Relaxed structures: AgMg(110) on TaN-ended Ta2N(10−11) (ε-Fe2N structure)

The metal film is strained to fit the substrate, and the learned potential PET-MAD placed it. DFT then relaxed the substrate's upper half and the film's two nearest planes, with the rest of the film rigid.

The strained film alone (28 Ag and 28 Mg atoms), relaxed in r2SCAN+rVV10:
56
Lattice="3.3552 -9.8264 0 9.1474 4.9132 0 0 0 29.3734" pbc="T T F"
Mg 8.471 -6.76 16.642
Mg 6.206 -4.658 16.647
Mg 11.911 -3.263 16.621
Mg 3.937 -2.561 16.649
Mg 9.655 -1.15 16.641
Mg 1.689 -0.444 16.635
Mg 7.379 0.953 16.642
Ag 5.606 -7.462 16.775
Ag 3.353 -5.371 16.79
Ag 9.06 -3.957 16.769
Ag 6.785 -1.856 16.772
Ag 4.523 0.26 16.782
Ag 10.225 1.662 16.77
Ag 7.979 3.756 16.776
Ag 4.032 -9.074 19.055
Mg 4.611 -6.274 19.105
Ag 7.475 -5.564 19.062
Mg 10.315 -4.871 19.094
Mg 2.338 -4.169 19.098
Ag 5.206 -3.46 19.062
Mg 8.05 -2.764 19.095
Ag 10.918 -2.057 19.054
Ag 2.941 -1.352 19.06
Mg 5.785 -0.661 19.097
Ag 8.645 0.051 19.051
Mg 3.516 1.45 19.098
Ag 6.384 2.153 19.055
Mg 9.225 2.851 19.103
Mg 2.806 -8.118 21.454
Ag 5.66 -7.416 21.454
Mg 8.513 -6.715 21.454
Ag 3.394 -5.311 21.454
Mg 6.247 -4.609 21.454
Ag 9.101 -3.907 21.454
Ag 1.129 -3.205 21.454
Mg 3.982 -2.503 21.454
Ag 6.835 -1.801 21.454
Mg 9.688 -1.1 21.454
Mg 1.717 -0.398 21.454
Ag 4.57 0.304 21.454
Mg 7.423 1.006 21.454
Ag 8.011 3.814 21.454
Ag 3.939 -9.171 23.779
Mg 4.527 -6.364 23.779
Ag 7.38 -5.662 23.779
Mg 10.233 -4.96 23.779
Mg 2.261 -4.258 23.779
Ag 5.115 -3.556 23.779
Mg 7.968 -2.854 23.779
Ag 10.821 -2.152 23.779
Ag 2.849 -1.45 23.779
Mg 5.702 -0.749 23.779
Ag 8.556 -0.047 23.779
Mg 3.437 1.357 23.779
Ag 6.29 2.059 23.779
Mg 9.143 2.761 23.779

The substrate's slab alone (27 N and 54 Ta atoms), relaxed in r2SCAN+rVV10:
81
Lattice="3.3552 -9.8264 0 9.1474 4.9132 0 0 0 29.3734" pbc="T T F"
Ta 3.146 -8.196 5.5
Ta 5.077 -3.283 5.5
Ta 7.008 1.63 5.5
Ta 2.456 -2.789 5.999
Ta 9.673 -2.789 5.999
Ta 4.387 2.124 5.999
Ta 5.434 -5.879 6.497
Ta 7.364 -0.966 6.497
Ta 9.295 3.947 6.497
N 7.492 -5.761 6.634
N 2.206 -0.848 6.634
N 9.423 -0.848 6.634
Ta 2.37 -5.699 6.986
Ta 9.586 -5.699 6.986
Ta 4.301 -0.786 6.986
N 3.867 -7.167 7.172
N 5.797 -2.254 7.172
N 7.728 2.659 7.172
Ta 5.319 -8.73 7.468
Ta 7.249 -3.817 7.468
Ta 9.18 1.096 7.468
N 2.176 -3.701 7.834
N 9.393 -3.701 7.834
N 4.107 1.212 7.834
Ta 4.324 -3.59 8.128
Ta 11.54 -3.589 8.128
Ta 6.255 1.324 8.128
Ta 7.269 -6.654 8.697
Ta 1.983 -1.741 8.697
Ta 9.2 -1.741 8.697
Ta 4.319 -6.433 9.16
Ta 6.249 -1.52 9.16
Ta 8.18 3.393 9.16
Ta 1.977 -4.559 9.782
Ta 9.194 -4.559 9.782
Ta 3.908 0.354 9.782
N 4.115 -4.453 10.05
N 11.331 -4.453 10.05
N 6.045 0.46 10.05
Ta 4.337 -9.257 10.293
Ta 6.267 -4.343 10.293
Ta 8.198 0.57 10.293
N 7.736 -5.875 10.628
N 2.45 -0.961 10.628
N 9.667 -0.961 10.628
Ta 3.901 -2.495 10.945
Ta 11.118 -2.495 10.945
Ta 5.832 2.418 10.945
N 4.099 -7.33 11.16
N 6.03 -2.416 11.16
N 7.961 2.497 11.16
Ta 6.233 -7.183 11.401
Ta 0.947 -2.27 11.401
Ta 8.164 -2.27 11.401
Ta 3.952 -5.369 11.96
Ta 11.168 -5.369 11.96
Ta 5.882 -0.456 11.96
Ta 8.056 -5.084 12.6
Ta 2.77 -0.171 12.6
Ta 9.987 -0.171 12.6
Ta 3.892 -8.177 13.152
Ta 5.822 -3.264 13.152
Ta 7.753 1.649 13.152
N 6.026 -8.065 13.431
N 7.957 -3.152 13.431
N 9.887 1.762 13.431
Ta 2.874 -3.15 13.544
Ta 10.091 -3.15 13.544
Ta 4.805 1.764 13.544
N 4.428 -4.619 14.004
N 11.645 -4.619 14.004
N 6.359 0.295 14.004
Ta 5.92 -6.14 14.088
Ta 0.635 -1.227 14.088
Ta 7.851 -1.227 14.088
Ta 2.798 -5.926 14.406
Ta 10.015 -5.926 14.406
Ta 4.729 -1.013 14.406
N 7.972 -6.244 14.549
N 2.686 -1.33 14.549
N 9.903 -1.33 14.549

The strained film alone (28 Ag and 28 Mg atoms), relaxed in r2SCAN+rVV10:
56
Lattice="3.3552 -9.8264 0 9.1474 4.9132 0 0 0 29.3734" pbc="T T F"
Mg 3.011 -8.669 16.647
Mg 6.452 -5.16 16.647
Mg 4.187 -3.054 16.647
Mg 9.893 -1.65 16.647
Mg 1.921 -0.948 16.647
Mg 7.628 0.455 16.647
Mg 5.362 2.561 16.647
Ag 5.868 -7.968 16.758
Ag 3.603 -5.862 16.758
Ag 9.309 -4.459 16.758
Ag 1.338 -3.757 16.758
Ag 7.044 -2.353 16.758
Ag 4.779 -0.247 16.758
Ag 8.22 3.262 16.758
Ag 7.58 -6.218 19.049
Ag 5.314 -4.113 19.049
Ag 11.021 -2.709 19.049
Ag 3.049 -2.007 19.049
Ag 8.755 -0.603 19.049
Ag 0.784 0.099 19.049
Ag 6.49 1.502 19.049
Mg 4.728 -6.922 19.091
Mg 10.435 -5.518 19.091
Mg 2.463 -4.816 19.091
Mg 8.169 -3.413 19.091
Mg 5.904 -1.307 19.091
Mg 3.638 0.799 19.091
Mg 9.345 2.203 19.091
Mg 3.009 -8.674 21.472
Ag 5.862 -7.972 21.472
Ag 3.596 -5.867 21.472
Mg 6.45 -5.165 21.472
Ag 9.303 -4.463 21.472
Ag 1.331 -3.761 21.472
Mg 4.184 -3.059 21.472
Ag 7.038 -2.357 21.472
Mg 9.891 -1.655 21.472
Mg 1.919 -0.953 21.472
Ag 4.772 -0.252 21.472
Mg 7.625 0.45 21.472
Mg 5.36 2.556 21.472
Ag 8.213 3.258 21.472
Mg 4.729 -6.919 23.797
Ag 7.582 -6.218 23.797
Mg 10.436 -5.516 23.797
Mg 2.464 -4.814 23.797
Ag 5.317 -4.112 23.797
Mg 8.17 -3.41 23.797
Ag 11.023 -2.708 23.797
Ag 3.052 -2.006 23.797
Mg 5.905 -1.304 23.797
Ag 8.758 -0.603 23.797
Ag 0.786 0.099 23.797
Mg 3.639 0.801 23.797
Ag 6.493 1.503 23.797
Mg 9.346 2.205 23.797
